Relaxed surfaces of TiAl2Rh3 (Cmme)

Miller indices refer to the conventional cell with roughly a = 5.9 Å, b = 6.4 Å, c = 8.8 Å. A slab's termination, or an adsorbate's site, needn't be the most stable one. Unless it was free, the lattice is the bulk crystal's, which may come from another functional.

A (023) slab (16 Al, 24 Rh and 8 Ti atoms), relaxed in RPBE:
48
Lattice="5.9637 0 0 -2.9819 13.1788 0 0 0 21.3021" pbc="T T F"
Al 0 1.291 7.27
Al 2.982 5.609 7.344
Al 2.982 10.012 7.266
Ti 2.982 1.321 7.4
Al 0 5.649 7.364
Ti 0 10.025 7.403
Rh 1.46 3.47 7.549
Rh 4.504 3.47 7.549
Rh -1.505 7.806 7.476
Rh 1.505 7.806 7.476
Rh -1.525 12.251 7.488
Rh 1.525 12.251 7.488
Al 0 7.819 9.542
Ti 2.982 7.837 9.487
Al 0 12.273 9.534
Ti 2.982 12.264 9.494
Rh 1.496 1.299 9.575
Rh 4.467 1.299 9.575
Al 0 3.464 9.581
Al 2.982 3.493 9.571
Rh 1.494 5.637 9.619
Rh 4.47 5.637 9.619
Rh -1.483 10.042 9.564
Rh 1.483 10.042 9.564
Al 2.982 1.247 11.731
Al 0 1.276 11.721
Rh 1.496 3.441 11.727
Rh 4.467 3.441 11.727
Rh -1.499 7.877 11.738
Rh 1.499 7.877 11.738
Rh -1.488 12.282 11.683
Rh 1.488 12.282 11.683
Al 2.982 5.645 11.768
Ti 0 5.654 11.808
Ti 0 10.081 11.815
Al 2.982 10.099 11.761
Rh 1.46 1.27 13.753
Rh 4.504 1.27 13.753
Rh 1.457 5.668 13.814
Rh 4.507 5.668 13.814
Rh -1.477 10.112 13.826
Rh 1.477 10.112 13.826
Ti 2.982 3.419 13.902
Ti 2.982 7.894 13.899
Al 2.982 12.269 13.938
Al 0 3.448 14.032
Al 0 7.907 14.036
Al 0 12.309 13.958

A (023) slab with CO added as an adsorbate (16 Al, 1 C, 1 O, 24 Rh and 8 Ti atoms), relaxed in RPBE with the first 24 atoms held:
50
Lattice="5.9637 0 0 -2.9819 13.1788 0 0 0 21.3021" pbc="T T F"
Al 0 1.291 6.02
Al 2.982 10.012 6.016
Ti 2.982 1.321 6.15
Al 0 5.649 6.114
Al 2.982 5.609 6.094
Rh -1.505 7.806 6.226
Rh 1.505 7.806 6.226
Ti 0 10.025 6.153
Rh -1.525 12.251 6.238
Rh 1.525 12.251 6.238
Rh 1.46 3.47 6.299
Rh 4.504 3.47 6.299
Ti 2.982 7.837 8.237
Ti 2.982 12.264 8.244
Rh 1.496 1.299 8.325
Rh 4.467 1.299 8.325
Al 0 3.464 8.331
Al 2.982 3.493 8.321
Al 0 7.819 8.292
Rh -1.483 10.042 8.314
Rh 1.483 10.042 8.314
Al 0 12.273 8.284
Rh 1.494 5.637 8.369
Rh 4.47 5.637 8.369
Rh 1.483 12.273 10.428
Al 2.995 1.242 10.482
Al -0.004 1.263 10.498
Rh 1.493 3.39 10.499
Rh 4.462 3.429 10.477
Al 2.979 5.642 10.512
Ti 0.003 5.651 10.542
Rh -1.498 7.863 10.491
Rh 1.496 7.874 10.487
Al 2.987 10.091 10.504
Rh -1.485 12.323 10.467
Ti -0.003 10.071 10.555
Rh 4.492 1.257 12.512
Ti 3.025 3.483 12.646
Rh 1.447 5.657 12.559
Rh 4.507 5.665 12.563
Rh -1.471 10.094 12.564
Rh 1.488 10.083 12.57
Al 2.966 12.222 12.643
Rh 1.504 1.227 12.738
Al -0.01 3.453 12.729
Ti 2.984 7.886 12.657
Al 0.024 12.245 12.69
Al 0.002 7.901 12.792
C 1.655 1.297 14.608
O 1.722 1.327 15.769

A (023) slab with CO added as an adsorbate (16 Al, 1 C, 1 O, 24 Rh and 8 Ti atoms), relaxed in RPBE with the first 24 atoms held:
50
Lattice="5.9637 0 0 -2.9819 13.1788 0 0 0 21.3021" pbc="T T F"
Al 0 1.291 6.02
Al 2.982 10.012 6.016
Ti 2.982 1.321 6.15
Al 0 5.649 6.114
Al 2.982 5.609 6.094
Rh -1.505 7.806 6.226
Rh 1.505 7.806 6.226
Ti 0 10.025 6.153
Rh -1.525 12.251 6.238
Rh 1.525 12.251 6.238
Rh 1.46 3.47 6.299
Rh 4.504 3.47 6.299
Ti 2.982 7.837 8.237
Ti 2.982 12.264 8.244
Rh 1.496 1.299 8.325
Rh 4.467 1.299 8.325
Al 0 3.464 8.331
Al 2.982 3.493 8.321
Al 0 7.819 8.292
Rh -1.483 10.042 8.314
Rh 1.483 10.042 8.314
Al 0 12.273 8.284
Rh 1.494 5.637 8.369
Rh 4.47 5.637 8.369
Rh -1.49 12.29 10.445
Rh 1.488 12.29 10.444
Al 2.981 1.237 10.483
Al 0.001 1.259 10.515
Rh 1.498 3.413 10.482
Rh 4.467 3.411 10.481
Ti 0 5.639 10.532
Al 2.982 5.642 10.51
Rh -1.499 7.863 10.486
Rh 1.496 7.863 10.488
Al 2.982 10.09 10.498
Ti 0 10.062 10.553
Rh 1.57 1.212 12.611
Rh 4.393 1.211 12.61
Rh 1.439 5.654 12.56
Rh 4.524 5.654 12.558
Rh -1.492 10.075 12.561
Rh 1.492 10.076 12.561
Al -0.002 3.389 12.736
Ti 2.982 3.536 12.661
Ti 2.982 7.86 12.656
Al 0 12.174 12.683
Al 2.98 12.259 12.686
Al -0.001 7.908 12.787
C 2.983 1.521 14.141
O 2.983 1.501 15.327
